Relaxed structures from a DFT study of interstitial N in Ga2O3 (C2/m)

They can include metastable forms and reference structures, such as a clean host or a free molecule. Learned potentials proposed many of the starting structures, and made any amorphous part.

A periodic cell (Ga68NO102, charge +1, net moment 2 μB), relaxed in HSE06:
171
Lattice="-3.3664 -4.563 -11.2802 -1.3865 -12.168 5.6401 -10.8923 6.084 -5.6401" pbc="T T T"
Ga -13.574 1.524 -15.265
O -13.114 -4.561 -13.485
O -13.111 -1.526 -13.485
O -13.095 1.52 -13.501
Ga -10.204 -3.058 -12.931
Ga -10.215 -0.024 -12.932
O -9.217 -4.581 -12.64
O -9.215 -1.536 -12.637
Ga -13.444 -6.077 -12.335
Ga -13.449 -3.044 -12.326
Ga -13.437 -0.001 -12.343
O -5.416 -4.573 -11.65
O -11.56 -6.086 -11.643
O -11.552 -3.051 -11.641
O -11.555 -0.011 -11.645
O -13.614 -7.613 -10.917
O -7.461 -6.11 -10.92
O -13.606 -4.565 -10.919
O -7.466 -3.053 -10.918
O -13.607 -1.526 -10.925
Ga -9.013 -9.124 -10.319
Ga -5.562 -6.086 -10.259
Ga -11.757 -10.664 -10.217
Ga -11.762 -7.584 -10.223
Ga -11.709 -4.56 -10.236
Ga -5.58 -3.05 -10.232
Ga -11.721 -1.527 -10.237
Ga -11.715 1.519 -10.243
O -9.841 -7.586 -9.918
O -3.648 -6.082 -9.928
O -9.791 -4.582 -9.895
O -9.808 -1.534 -9.904
O -9.801 1.514 -9.901
Ga -8.785 -6.097 -9.603
Ga -8.815 -3.052 -9.625
Ga -8.847 -0.016 -9.567
O -12.056 -12.177 -9.063
O -12.05 -9.124 -9.073
O -5.84 -7.604 -9.107
O -12.067 -6.073 -9.069
O -5.918 -4.574 -9.085
O -12.054 -3.045 -9.075
O -5.902 -1.534 -9.066
O -12.04 -0.002 -9.085
O -12.034 3.044 -9.086
O -7.846 -9.127 -8.678
O -8.339 -3.028 -7.855
O -8.38 -12.163 -7.803
O -8.384 -6.094 -7.811
O -8.337 0.005 -7.82
N -8.523 -9.128 -7.673
Ga -5.462 -13.691 -7.301
Ga -5.452 -10.657 -7.303
Ga -11.593 -9.128 -7.3
Ga -5.449 -7.598 -7.311
Ga -11.613 -6.062 -7.297
Ga -5.454 -4.563 -7.315
Ga -11.595 -3.032 -7.301
Ga -5.446 -1.524 -7.292
Ga -11.559 0.006 -7.317
Ga -11.554 3.046 -7.318
O -4.469 -12.175 -7.004
O -10.622 -10.662 -6.98
O -4.48 -9.127 -7.004
O -10.631 -7.59 -6.984
O -4.466 -6.081 -7.01
O -10.607 -4.553 -7.002
O -4.46 -3.049 -7.014
O -10.59 -1.521 -7.02
O -10.575 1.524 -7.024
O -10.585 4.575 -7.022
Ga -8.687 -13.734 -6.692
Ga -8.691 -4.523 -6.703
Ga -2.54 -3.044 -6.705
Ga -8.685 -1.514 -6.678
Ga -8.673 1.526 -6.656
Ga -8.77 -10.782 -6.485
Ga -8.78 -7.476 -6.494
O -6.808 -13.688 -6
O -6.828 -10.642 -6.012
O -12.934 -9.124 -6.008
O -6.827 -7.61 -6.019
O -12.947 -6.074 -5.999
O -6.804 -4.571 -6.021
O -6.792 -1.523 -5.999
O -6.785 1.528 -5.988
O -2.699 -4.564 -5.316
O -8.85 -3.036 -5.286
O -2.711 -1.522 -5.289
O -8.837 -0.003 -5.263
O -8.837 3.049 -5.265
O -8.864 -12.208 -5.205
O -8.875 -9.122 -5.207
O -8.871 -6.05 -5.218
Ga -6.941 -12.187 -4.56
Ga -6.961 -9.127 -4.573
Ga -13.105 -7.601 -4.6
Ga -6.941 -6.078 -4.604
Ga -6.957 -3.022 -4.622
Ga -6.958 0.001 -4.575
Ga -6.943 3.04 -4.585
O -5.054 -15.211 -4.277
O -5.04 -12.167 -4.272
O -5.052 -9.134 -4.279
O -11.189 -7.597 -4.257
O -5.047 -6.087 -4.286
O -11.198 -4.551 -4.259
O -5.052 -3.037 -4.284
O -11.172 -1.529 -4.28
O -5.046 0.008 -4.275
O -11.154 1.521 -4.297
Ga -4.057 -4.56 -4.058
Ga -4.069 -13.693 -3.979
Ga -4.051 -10.646 -3.978
Ga -4.064 -7.615 -4.006
Ga -10.189 -3.043 -3.979
Ga -4.062 -1.513 -4.01
Ga -10.193 -0.006 -3.98
Ga -10.188 3.047 -3.981
Ga -10.229 -9.126 -3.926
Ga -10.234 -6.068 -3.93
O -7.32 -4.551 -3.487
O -7.286 -10.653 -3.429
O -7.27 -7.586 -3.428
O -7.284 -1.531 -3.422
O -7.287 1.522 -3.425
O -3.539 -4.566 -2.316
O -3.596 -13.687 -2.212
O -3.606 -10.642 -2.201
O -9.725 -9.122 -2.177
O -3.606 -7.62 -2.23
O -9.718 -6.071 -2.181
O -9.729 -3.046 -2.202
O -3.601 -1.515 -2.234
O -3.596 1.499 -2.207
Ga -6.896 -4.559 -1.741
Ga -6.834 -10.641 -1.65
Ga -6.829 -7.584 -1.642
Ga -6.832 -1.543 -1.643
O -5.85 -12.167 -1.371
O -5.853 -9.113 -1.363
O -11.996 -4.563 -1.373
O -5.849 -6.037 -1.349
O -5.848 -3.085 -1.345
Ga -3.869 -6.08 -1.152
Ga -3.867 -3.053 -1.157
Ga -3.939 -12.165 -1.05
Ga -3.944 -9.124 -1.036
Ga -10.066 -7.603 -1.029
Ga -10.088 -4.554 -1.035
Ga -3.942 -0.018 -1.04
O -2.05 -9.117 -0.366
O -8.182 -7.597 -0.355
O -2.017 -6.087 -0.395
O -8.156 -4.557 -0.357
O -2.016 -3.039 -0.399
O -4.037 -4.563 0.146
O -4.103 -10.64 0.364
O -4.095 -7.579 0.363
O -10.24 -6.072 0.368
Ga -2.196 -7.61 1.029
Ga -2.156 -4.566 1.012
Ga -2.221 -10.641 1.053
O -6.417 -9.106 1.391
O -6.47 -6.1 1.365
Ga -5.445 -10.64 1.66
Ga -5.414 -7.59 1.684
O -2.548 -12.167 2.203
O -2.562 -9.118 2.206
O -2.471 -6.088 2.178
Ga -2.091 -12.169 3.977

A periodic cell (Ga68NO102, net moment 1 μB), relaxed in HSE06:
171
Lattice="-3.3664 -4.563 -11.2802 -1.3865 -12.168 5.6401 -10.8923 6.084 -5.6401" pbc="T T T"
Ga -13.583 1.523 -15.265
O -13.049 -4.603 -13.482
O -13.128 -1.54 -13.478
O -13.119 1.51 -13.491
Ga -10.215 -3.022 -12.962
Ga -10.209 0.01 -12.937
O -9.243 -4.545 -12.708
O -9.225 -1.51 -12.66
Ga -13.412 -6.111 -12.314
Ga -13.373 -3.086 -12.316
Ga -13.437 -0.006 -12.321
O -5.407 -4.503 -11.723
O -11.524 -6.101 -11.638
O -11.535 -3.033 -11.641
O -11.556 0 -11.645
O -7.533 -5.982 -11.045
O -13.579 -7.612 -10.914
O -13.552 -4.597 -10.886
O -7.468 -2.997 -10.945
O -13.6 -1.518 -10.899
Ga -5.564 -5.913 -10.416
Ga -5.568 -2.952 -10.256
Ga -11.714 -10.649 -10.223
Ga -11.683 -7.607 -10.231
Ga -11.689 -4.575 -10.21
Ga -11.709 -1.517 -10.229
Ga -11.723 1.522 -10.233
O -9.766 -7.6 -9.925
O -3.699 -6.089 -9.894
O -9.783 -4.55 -9.924
O -9.798 -1.509 -9.913
O -9.811 1.522 -9.906
Ga -8.808 -9.13 -9.615
Ga -8.776 -6.071 -9.637
Ga -8.8 -3.028 -9.636
Ga -8.808 0.009 -9.626
O -12.06 -12.165 -9.068
O -12.034 -9.124 -9.073
O -12.016 -6.096 -9.064
O -5.891 -4.446 -9.139
O -12.043 -3.038 -9.073
O -5.906 -1.467 -9.081
O -12.056 0.002 -9.073
O -12.063 3.04 -9.071
O -6.41 -6.9 -9.025
N -5.854 -8.057 -8.771
O -8.357 -3.032 -7.856
O -8.355 -12.157 -7.841
O -8.376 -9.113 -7.831
O -8.502 -6.06 -7.819
O -8.363 0.012 -7.849
Ga -5.477 -4.609 -7.359
Ga -5.432 -10.701 -7.288
Ga -11.6 -9.129 -7.293
Ga -11.568 -6.081 -7.29
Ga -11.597 -3.028 -7.298
Ga -5.441 -1.537 -7.31
Ga -11.581 0.005 -7.308
Ga -11.615 3.048 -7.294
O -4.431 -12.212 -7.002
O -10.607 -10.644 -7.001
Ga -5.321 -7.725 -6.991
O -10.622 -7.617 -6.972
O -4.461 -6.112 -6.991
O -10.625 -4.541 -6.979
O -4.478 -3.076 -7.032
O -10.602 -1.514 -7.009
O -10.619 1.534 -7.002
O -10.617 4.561 -6.996
O -4.365 -9.27 -6.839
Ga -8.698 -13.673 -6.692
Ga -8.689 -10.636 -6.677
Ga -8.708 -7.595 -6.671
Ga -8.705 -4.546 -6.679
Ga -2.57 -3.051 -6.696
Ga -8.681 -1.516 -6.7
Ga -8.697 1.524 -6.683
O -6.79 -13.667 -6.016
O -6.79 -10.638 -6.002
O -12.951 -9.135 -6.005
O -12.938 -6.089 -6.014
O -6.8 -4.586 -6.03
O -6.791 -1.527 -6.02
O -6.803 1.524 -6.005
O -6.808 -7.609 -5.914
O -8.848 -12.149 -5.278
O -8.856 -9.127 -5.258
O -8.854 -6.092 -5.253
O -2.715 -4.566 -5.274
O -8.841 -3.052 -5.283
O -2.717 -1.528 -5.3
O -8.84 -0.011 -5.288
O -8.867 3.049 -5.271
Ga -6.949 -12.13 -4.599
Ga -13.108 -7.62 -4.611
Ga -6.971 -6.084 -4.567
Ga -6.949 -3.047 -4.618
Ga -6.957 0 -4.604
Ga -6.969 3.049 -4.592
Ga -6.981 -9.109 -4.54
O -5.031 -15.188 -4.298
O -5.031 -12.149 -4.277
O -11.2 -7.612 -4.252
O -5.042 -6.091 -4.252
O -11.181 -4.58 -4.257
O -5.043 -3.047 -4.287
O -11.161 -1.552 -4.269
O -5.047 0.005 -4.288
O -11.146 1.477 -4.27
O -5.048 -9.104 -4.226
Ga -4.042 -13.674 -3.992
Ga -4.04 -10.628 -3.991
Ga -10.209 -9.129 -3.971
Ga -10.197 -6.101 -3.967
Ga -4.057 -4.563 -3.977
Ga -10.175 -3.07 -3.973
Ga -4.061 -1.521 -4.009
Ga -10.16 -0.039 -3.971
Ga -10.217 3.033 -3.976
Ga -4.032 -7.597 -3.941
O -7.294 -1.527 -3.456
O -7.317 1.528 -3.451
O -7.3 -10.635 -3.421
O -7.32 -7.595 -3.388
O -7.291 -4.557 -3.439
O -3.602 -13.696 -2.214
O -3.592 -10.641 -2.209
O -9.749 -9.127 -2.197
O -3.579 -7.6 -2.175
O -9.74 -6.098 -2.192
O -3.594 -4.555 -2.197
O -9.704 -3.065 -2.202
O -3.586 -1.514 -2.246
O -3.612 1.545 -2.23
Ga -6.837 -4.563 -1.662
Ga -6.843 -1.521 -1.678
Ga -6.835 -10.654 -1.648
Ga -6.839 -7.607 -1.628
O -5.846 -12.176 -1.375
O -5.851 -9.13 -1.358
O -5.849 -6.083 -1.362
O -11.967 -4.574 -1.38
O -5.85 -3.041 -1.394
Ga -3.931 -12.171 -1.065
Ga -3.945 -3.017 -1.058
Ga -3.976 0.028 -1.111
Ga -3.94 -9.131 -1.038
Ga -10.083 -7.611 -1.034
Ga -3.943 -6.077 -1.032
Ga -10.059 -4.574 -1.037
O -2.044 -9.13 -0.355
O -2.035 -6.093 -0.367
O -8.173 -4.578 -0.358
O -8.191 -7.609 -0.345
O -2.059 -3.004 -0.327
O -4.098 -10.651 0.351
O -4.094 -7.613 0.372
O -10.244 -6.089 0.374
O -4.092 -4.567 0.369
Ga -2.199 -10.672 1.029
Ga -2.17 -4.688 1.015
Ga -2.194 -7.671 1.059
O -6.439 -9.118 1.367
O -6.43 -6.087 1.376
Ga -5.448 -10.639 1.636
Ga -5.44 -7.605 1.665
O -2.551 -12.183 2.179
O -2.545 -9.175 2.209
O -2.512 -6.195 2.221
Ga -2.058 -12.164 3.932
Ga -2.071 -9.148 3.977

A periodic cell (Ga68NO102, charge -1), relaxed in HSE06:
171
Lattice="-3.3664 -4.563 -11.2802 -1.3865 -12.168 5.6401 -10.8923 6.084 -5.6401" pbc="T T T"
Ga -13.583 -1.508 -15.262
Ga -13.526 1.55 -15.256
O -13.098 -4.573 -13.496
O -13.097 -1.518 -13.495
O -13.114 1.516 -13.474
Ga -10.217 -3.037 -12.935
Ga -10.215 0.004 -12.936
O -9.231 -4.559 -12.65
O -9.224 -1.518 -12.651
Ga -13.489 -6.068 -12.332
Ga -13.471 -3.045 -12.348
Ga -13.491 -0.02 -12.334
O -5.402 -4.55 -11.662
O -11.565 -0.001 -11.652
O -11.56 -6.082 -11.648
O -11.567 -3.044 -11.649
O -13.603 -7.599 -10.918
O -7.461 -6.068 -10.927
O -13.607 -4.571 -10.912
O -7.47 -3.045 -10.918
O -13.611 -1.519 -10.916
Ga -5.512 -6.029 -10.294
Ga -11.722 1.508 -10.253
Ga -11.698 -10.644 -10.236
Ga -11.708 -7.596 -10.248
Ga -11.719 -4.569 -10.245
Ga -5.561 -3.022 -10.238
Ga -11.729 -1.528 -10.248
O -3.59 -6.037 -9.975
O -9.798 -7.598 -9.917
O -9.8 -4.57 -9.907
O -9.813 -1.532 -9.912
O -9.811 1.512 -9.908
Ga -8.81 -9.122 -9.611
Ga -8.793 -6.085 -9.616
Ga -8.814 -3.047 -9.623
Ga -8.83 -0.011 -9.607
O -5.699 -7.494 -9.184
O -12.053 -12.157 -9.07
O -12.048 -9.12 -9.081
O -12.052 -6.086 -9.075
O -5.887 -4.536 -9.093
O -12.055 -3.05 -9.084
O -5.911 -1.516 -9.069
O -12.056 -0.005 -9.094
O -12.054 3.031 -9.095
O -8.349 -3.035 -7.851
O -8.331 -12.181 -7.833
N -8.248 -9.126 -7.784
O -6.834 -9.128 -7.833
O -8.328 -6.072 -7.84
O -8.351 0.001 -7.84
Ga -5.451 -13.663 -7.303
Ga -5.574 -10.58 -7.332
Ga -11.607 -9.123 -7.301
Ga -5.572 -7.678 -7.333
Ga -11.586 -6.084 -7.303
Ga -5.448 -4.596 -7.311
Ga -11.577 -3.043 -7.317
Ga -5.449 -1.533 -7.296
Ga -11.584 0.004 -7.326
Ga -11.583 3.041 -7.324
O -4.509 -12.124 -7.002
O -10.611 -10.639 -7.012
O -4.445 -9.129 -6.997
O -10.606 -7.611 -7.012
O -4.507 -6.133 -7.008
O -10.594 -4.565 -7.017
O -4.468 -3.057 -7.012
O -10.592 -1.521 -7.043
O -10.59 1.521 -7.043
O -10.592 4.566 -7.041
Ga -8.689 -13.696 -6.68
Ga -8.672 -4.556 -6.687
Ga -2.562 -3.05 -6.681
Ga -8.686 -1.518 -6.683
Ga -8.69 1.518 -6.665
Ga -8.7 -10.674 -6.62
Ga -8.694 -7.578 -6.621
O -6.799 -13.71 -5.999
O -12.945 -9.13 -6.008
O -12.932 -6.088 -6.005
O -6.79 -4.548 -6.004
O -6.794 -1.519 -6.004
O -6.798 1.52 -5.981
O -6.812 -10.731 -5.884
O -6.808 -7.525 -5.883
O -8.882 -12.193 -5.264
O -8.874 -6.067 -5.265
O -2.723 -4.566 -5.282
O -8.831 -3.055 -5.284
O -2.713 -1.522 -5.275
O -8.848 -0.005 -5.275
O -8.845 3.048 -5.267
O -8.859 -9.129 -5.194
Ga -6.957 -12.16 -4.565
Ga -13.104 -7.615 -4.598
Ga -6.953 -6.087 -4.567
Ga -6.945 -3.046 -4.606
Ga -6.967 0.001 -4.585
Ga -6.963 3.047 -4.578
Ga -6.983 -9.125 -4.54
O -5.028 -15.196 -4.268
O -11.194 -7.617 -4.266
O -11.18 -4.578 -4.269
O -5.038 -3.034 -4.272
O -11.12 -1.572 -4.336
O -5.049 0.009 -4.269
O -11.152 1.52 -4.323
O -5.039 -12.175 -4.229
O -5.062 -9.127 -4.246
O -5.04 -6.07 -4.236
Ga -4.041 -13.681 -3.971
Ga -4.065 -10.644 -3.986
Ga -4.071 -7.604 -3.991
Ga -10.206 -6.1 -3.967
Ga -4.052 -4.555 -3.973
Ga -10.162 -3.075 -3.979
Ga -4.06 -1.51 -3.981
Ga -10.219 -0.017 -3.984
Ga -10.215 -9.139 -3.94
O -7.314 -10.653 -3.378
O -7.307 -7.596 -3.375
O -7.291 -4.557 -3.428
O -7.289 -1.528 -3.437
O -7.298 1.524 -3.429
O -3.588 -13.697 -2.195
O -3.602 -10.65 -2.204
O -9.741 -9.129 -2.177
O -3.609 -7.616 -2.214
O -9.74 -6.085 -2.197
O -3.609 -4.554 -2.2
O -9.746 -3.038 -2.197
O -3.608 -1.507 -2.211
O -3.608 1.517 -2.204
Ga -6.817 -4.56 -1.655
Ga -6.845 -1.523 -1.657
Ga -6.835 -10.656 -1.624
Ga -6.82 -7.602 -1.622
O -5.847 -12.182 -1.352
O -11.987 -4.549 -1.372
O -5.84 -3.034 -1.366
O -5.848 -9.134 -1.339
O -5.833 -6.078 -1.345
Ga -3.936 -9.127 -1.05
Ga -3.933 -12.17 -1.048
Ga -10.072 -7.605 -1.03
Ga -3.909 -6.087 -1.047
Ga -10.071 -4.557 -1.044
Ga -3.915 -3.033 -1.041
Ga -3.949 0 -1.045
O -2.033 -9.143 -0.383
O -2.039 -6.096 -0.427
O -8.171 -4.554 -0.368
O -2.039 -3.025 -0.425
O -8.179 -7.602 -0.345
O -4.094 -10.655 0.367
O -4.089 -7.62 0.358
O -10.214 -6.062 0.36
O -4.072 -4.558 0.391
Ga -2.148 -7.66 0.989
Ga -2.203 -10.664 1.051
Ga -2.197 -4.562 1.083
O -6.429 -9.116 1.385
O -6.427 -6.088 1.371
Ga -5.443 -10.64 1.661
Ga -5.42 -7.602 1.669
O -2.33 -6.194 2.096
O -2.544 -12.18 2.202
O -2.527 -9.152 2.195
Ga -2.069 -12.159 3.972

A periodic cell (Ga68NO102, charge +1, net moment 2 μB), relaxed in DD-r2SCAN (26.5% exact exchange):
171
Lattice="-3.3153 -4.5262 -11.2031 -1.3831 -12.0698 5.6015 -10.7797 6.0349 -5.6015" pbc="T T T"
Ga -13.413 1.512 -15.156
O -12.96 -4.525 -13.39
O -12.958 -1.514 -13.39
O -12.941 1.507 -13.404
Ga -10.092 -3.033 -12.839
Ga -10.104 -0.025 -12.841
O -9.107 -4.544 -12.553
O -9.105 -1.523 -12.549
Ga -13.289 -0.002 -12.254
Ga -13.295 -6.029 -12.246
Ga -13.301 -3.021 -12.238
O -11.428 -6.037 -11.556
O -5.342 -4.535 -11.564
O -11.421 -3.027 -11.554
O -11.426 -0.012 -11.557
O -13.463 -1.514 -10.85
O -13.47 -7.552 -10.842
O -7.375 -6.063 -10.846
O -13.462 -4.528 -10.844
O -7.38 -3.03 -10.843
Ga -8.907 -9.05 -10.239
Ga -5.491 -6.037 -10.187
Ga -11.583 -4.523 -10.164
Ga -5.512 -3.027 -10.158
Ga -11.596 -1.516 -10.163
Ga -11.591 1.506 -10.169
Ga -11.629 -10.579 -10.143
Ga -11.635 -7.522 -10.148
O -3.597 -6.032 -9.855
O -9.732 -7.524 -9.841
O -9.684 -4.546 -9.821
O -9.702 -1.524 -9.829
O -9.694 1.5 -9.826
Ga -8.711 -3.028 -9.555
Ga -8.681 -6.048 -9.532
Ga -8.743 -0.018 -9.498
O -11.936 -12.079 -8.998
O -11.929 -9.051 -9.006
O -5.771 -7.541 -9.041
O -11.948 -6.023 -9.003
O -5.856 -4.539 -9.019
O -11.934 -3.021 -9.009
O -5.839 -1.523 -9
O -11.92 -0.003 -9.018
O -11.914 3.019 -9.02
O -7.748 -9.053 -8.617
O -8.285 -6.048 -7.753
O -8.239 -3.005 -7.797
O -8.236 0.004 -7.763
O -8.282 -12.063 -7.745
N -8.438 -9.055 -7.626
Ga -5.391 -7.537 -7.258
Ga -5.396 -4.527 -7.262
Ga -11.442 0.005 -7.264
Ga -11.436 3.021 -7.265
Ga -5.403 -13.581 -7.248
Ga -5.393 -10.572 -7.25
Ga -11.479 -9.055 -7.246
Ga -11.498 -6.013 -7.244
Ga -11.478 -3.008 -7.248
Ga -5.388 -1.512 -7.239
O -4.413 -12.078 -6.954
O -4.425 -9.054 -6.955
O -4.411 -6.033 -6.959
O -10.493 -4.517 -6.953
O -4.405 -3.025 -6.965
O -10.475 -1.51 -6.972
O -10.46 1.512 -6.976
O -10.47 4.539 -6.974
O -10.513 -10.577 -6.928
O -10.521 -7.528 -6.933
Ga -8.597 -4.487 -6.651
Ga -2.505 -3.019 -6.654
Ga -8.594 -13.623 -6.641
Ga -8.589 -1.502 -6.628
Ga -8.577 1.513 -6.607
Ga -8.679 -10.695 -6.437
Ga -8.689 -7.417 -6.446
O -6.731 -13.577 -5.952
O -6.755 -10.554 -5.968
O -12.802 -9.051 -5.958
O -6.755 -7.552 -5.974
O -12.814 -6.025 -5.95
O -6.727 -4.535 -5.973
O -6.715 -1.511 -5.95
O -6.708 1.515 -5.94
O -2.669 -4.527 -5.278
O -2.681 -1.51 -5.252
O -8.775 -12.112 -5.17
O -8.788 -9.049 -5.173
O -8.782 -5.999 -5.182
O -8.76 -3.012 -5.25
O -8.747 -0.003 -5.227
O -8.747 3.024 -5.23
Ga -12.976 -7.54 -4.566
Ga -6.872 -6.028 -4.569
Ga -6.886 -2.998 -4.586
Ga -6.871 3.015 -4.551
Ga -6.872 -12.09 -4.527
Ga -6.891 -9.054 -4.54
Ga -6.886 0.001 -4.54
O -4.996 -6.04 -4.25
O -11.044 1.509 -4.264
O -5.002 -15.088 -4.241
O -4.989 -12.068 -4.238
O -5 -9.061 -4.245
O -11.079 -7.535 -4.221
O -11.088 -4.514 -4.222
O -5 -3.013 -4.247
O -11.06 -1.519 -4.246
O -4.994 0.008 -4.239
Ga -4.015 -7.555 -3.975
Ga -4.009 -4.524 -4.025
Ga -4.014 -1.501 -3.978
Ga -10.081 3.022 -3.95
Ga -4.02 -13.582 -3.948
Ga -4.001 -10.561 -3.947
Ga -10.123 -9.053 -3.896
Ga -10.126 -6.019 -3.898
Ga -10.08 -3.019 -3.947
Ga -10.087 -0.007 -3.95
O -7.253 -4.515 -3.459
O -7.22 -10.568 -3.403
O -7.204 -7.525 -3.401
O -7.217 -1.519 -3.394
O -7.221 1.51 -3.398
O -3.498 -4.531 -2.294
O -3.551 -13.576 -2.193
O -3.561 -10.556 -2.184
O -9.62 -9.049 -2.16
O -3.563 -7.56 -2.212
O -9.612 -6.022 -2.162
O -9.624 -3.023 -2.182
O -3.557 -1.501 -2.215
O -3.552 1.488 -2.188
Ga -6.835 -4.523 -1.725
Ga -6.773 -10.556 -1.637
Ga -6.766 -7.523 -1.629
Ga -6.769 -1.531 -1.628
O -5.792 -12.069 -1.362
O -5.795 -9.04 -1.354
O -11.878 -4.526 -1.363
O -5.791 -5.988 -1.338
O -5.788 -3.062 -1.333
Ga -3.831 -6.033 -1.138
Ga -3.828 -3.027 -1.142
Ga -3.9 -12.067 -1.039
Ga -3.904 -9.051 -1.026
Ga -9.967 -7.542 -1.018
Ga -9.988 -4.518 -1.022
Ga -3.902 -0.018 -1.029
O -2.028 -9.044 -0.357
O -1.995 -6.04 -0.386
O -1.994 -3.013 -0.391
O -8.101 -7.536 -0.345
O -8.073 -4.52 -0.344
O -3.998 -4.527 0.151
O -4.069 -10.554 0.361
O -4.06 -7.517 0.359
O -10.146 -6.022 0.365
Ga -2.204 -10.555 1.048
Ga -2.177 -7.549 1.024
Ga -2.143 -4.53 1.009
O -6.361 -9.032 1.388
O -6.412 -6.052 1.364
Ga -5.393 -10.554 1.652
Ga -5.36 -7.529 1.678
O -2.537 -12.069 2.192
O -2.551 -9.044 2.194
O -2.454 -6.042 2.167
Ga -2.083 -12.071 3.953

A periodic cell (Ga68NO102, net moment 1 μB), relaxed in DD-r2SCAN (26.5% exact exchange):
171
Lattice="-3.3153 -4.5262 -11.2031 -1.3831 -12.0698 5.6015 -10.7797 6.0349 -5.6015" pbc="T T T"
Ga -13.426 1.509 -15.158
O -12.894 -4.565 -13.387
O -12.974 -1.528 -13.385
O -12.963 1.498 -13.398
Ga -10.1 -2.997 -12.872
Ga -10.093 0.011 -12.848
O -9.13 -4.507 -12.625
O -9.112 -1.497 -12.575
Ga -13.263 -6.06 -12.226
Ga -13.222 -3.061 -12.229
Ga -13.286 -0.005 -12.235
O -11.392 -6.051 -11.552
O -5.333 -4.466 -11.632
O -11.401 -3.008 -11.556
O -11.423 0 -11.561
O -7.444 -5.93 -10.972
O -7.381 -2.971 -10.873
O -13.434 -7.551 -10.839
O -13.406 -4.561 -10.813
O -13.456 -1.506 -10.828
Ga -5.503 -5.868 -10.33
Ga -11.588 -10.562 -10.152
Ga -11.555 -7.545 -10.158
Ga -5.5 -2.93 -10.186
Ga -11.58 -1.505 -10.16
Ga -11.596 1.51 -10.162
Ga -11.559 -4.539 -10.139
O -9.657 -7.537 -9.852
O -9.672 -4.515 -9.852
O -3.654 -6.041 -9.818
O -9.689 -1.498 -9.841
O -9.702 1.509 -9.834
Ga -8.664 -6.024 -9.565
Ga -8.694 -3.005 -9.567
Ga -8.702 0.009 -9.558
Ga -8.703 -9.056 -9.547
O -5.836 -4.41 -9.071
O -11.938 -12.067 -9.004
O -11.912 -9.05 -9.008
O -6.364 -6.857 -8.964
O -11.893 -6.047 -8.998
O -11.921 -3.013 -9.01
O -5.843 -1.457 -9.017
O -11.934 0.001 -9.011
O -11.942 3.015 -9.005
N -5.784 -8.002 -8.71
O -8.254 -12.057 -7.787
O -8.273 -9.037 -7.777
O -8.412 -6.005 -7.759
O -8.257 -3.007 -7.798
O -8.263 0.013 -7.794
Ga -5.42 -4.57 -7.305
Ga -5.383 -1.525 -7.259
Ga -11.462 0.004 -7.259
Ga -5.373 -10.612 -7.24
Ga -11.483 -9.054 -7.241
Ga -11.449 -6.032 -7.237
Ga -11.482 -3.002 -7.247
Ga -11.5 3.024 -7.241
O -4.375 -12.111 -6.955
O -10.492 -10.557 -6.954
O -4.423 -3.051 -6.984
O -10.487 -1.501 -6.963
O -10.505 1.522 -6.955
Ga -5.257 -7.659 -6.94
O -10.508 -7.556 -6.922
O -4.405 -6.059 -6.947
O -10.514 -4.502 -6.928
O -10.504 4.525 -6.946
O -4.309 -9.194 -6.793
Ga -8.586 -1.503 -6.651
Ga -8.601 -13.561 -6.646
Ga -8.593 -10.548 -6.631
Ga -8.611 -7.531 -6.624
Ga -8.614 -4.506 -6.627
Ga -2.532 -3.027 -6.647
Ga -8.602 1.512 -6.634
O -6.713 -13.554 -5.971
O -6.713 -10.549 -5.957
O -12.817 -9.062 -5.957
O -12.803 -6.04 -5.967
O -6.724 -4.547 -5.98
O -6.714 -1.513 -5.973
O -6.726 1.513 -5.959
O -6.732 -7.545 -5.874
O -2.685 -1.516 -5.264
O -8.75 -0.01 -5.254
O -8.757 -12.05 -5.244
O -8.766 -9.052 -5.224
O -8.765 -6.041 -5.215
O -2.683 -4.53 -5.24
O -8.752 -3.025 -5.246
O -8.777 3.025 -5.236
Ga -6.877 -12.033 -4.567
Ga -12.979 -7.558 -4.576
Ga -6.877 -3.021 -4.583
Ga -6.885 0 -4.57
Ga -6.897 3.024 -4.56
Ga -6.908 -9.037 -4.511
Ga -6.9 -6.033 -4.535
O -4.981 -15.067 -4.263
O -4.99 -3.022 -4.251
O -4.993 0.005 -4.253
O -4.978 -12.052 -4.244
O -4.995 -9.031 -4.196
O -11.09 -7.55 -4.216
O -4.989 -6.043 -4.221
O -11.071 -4.542 -4.221
O -11.051 -1.54 -4.236
O -11.035 1.463 -4.238
Ga -3.992 -13.565 -3.962
Ga -3.99 -10.543 -3.963
Ga -4.01 -1.508 -3.977
Ga -10.1 -9.055 -3.942
Ga -3.981 -7.536 -3.913
Ga -10.091 -6.051 -3.935
Ga -4.007 -4.527 -3.947
Ga -10.068 -3.045 -3.942
Ga -10.052 -0.04 -3.941
Ga -10.11 3.008 -3.947
O -7.232 -10.55 -3.396
O -7.251 -7.534 -3.366
O -7.223 -4.52 -3.412
O -7.226 -1.514 -3.429
O -7.249 1.516 -3.425
O -3.557 -13.587 -2.197
O -3.547 -10.556 -2.194
O -9.646 -9.052 -2.18
O -3.534 -7.54 -2.161
O -9.637 -6.048 -2.173
O -3.548 -4.519 -2.181
O -9.601 -3.039 -2.184
O -3.537 -1.502 -2.228
O -3.564 1.534 -2.214
Ga -6.778 -1.507 -1.664
Ga -6.773 -10.569 -1.636
Ga -6.778 -7.545 -1.617
Ga -6.775 -4.526 -1.648
O -5.787 -12.078 -1.367
O -5.792 -9.056 -1.351
O -5.789 -6.035 -1.355
O -11.851 -4.535 -1.37
O -5.789 -3.017 -1.384
Ga -3.89 -12.073 -1.056
Ga -3.932 0.03 -1.101
Ga -3.9 -9.059 -1.03
Ga -9.985 -7.549 -1.024
Ga -3.903 -6.03 -1.025
Ga -9.962 -4.535 -1.025
Ga -3.904 -2.993 -1.046
O -2.013 -6.049 -0.363
O -2.023 -9.057 -0.348
O -8.111 -7.546 -0.339
O -8.092 -4.54 -0.349
O -2.037 -2.984 -0.313
O -4.063 -10.566 0.346
O -4.06 -7.552 0.365
O -10.152 -6.041 0.371
O -4.055 -4.531 0.365
Ga -2.183 -10.586 1.023
Ga -2.15 -4.653 1
Ga -2.176 -7.61 1.05
O -6.382 -9.044 1.361
O -6.374 -6.037 1.37
Ga -5.394 -10.553 1.627
Ga -5.386 -7.543 1.655
O -2.54 -12.084 2.168
O -2.534 -9.101 2.196
O -2.499 -6.146 2.204
Ga -2.052 -12.064 3.91
Ga -2.063 -9.072 3.95
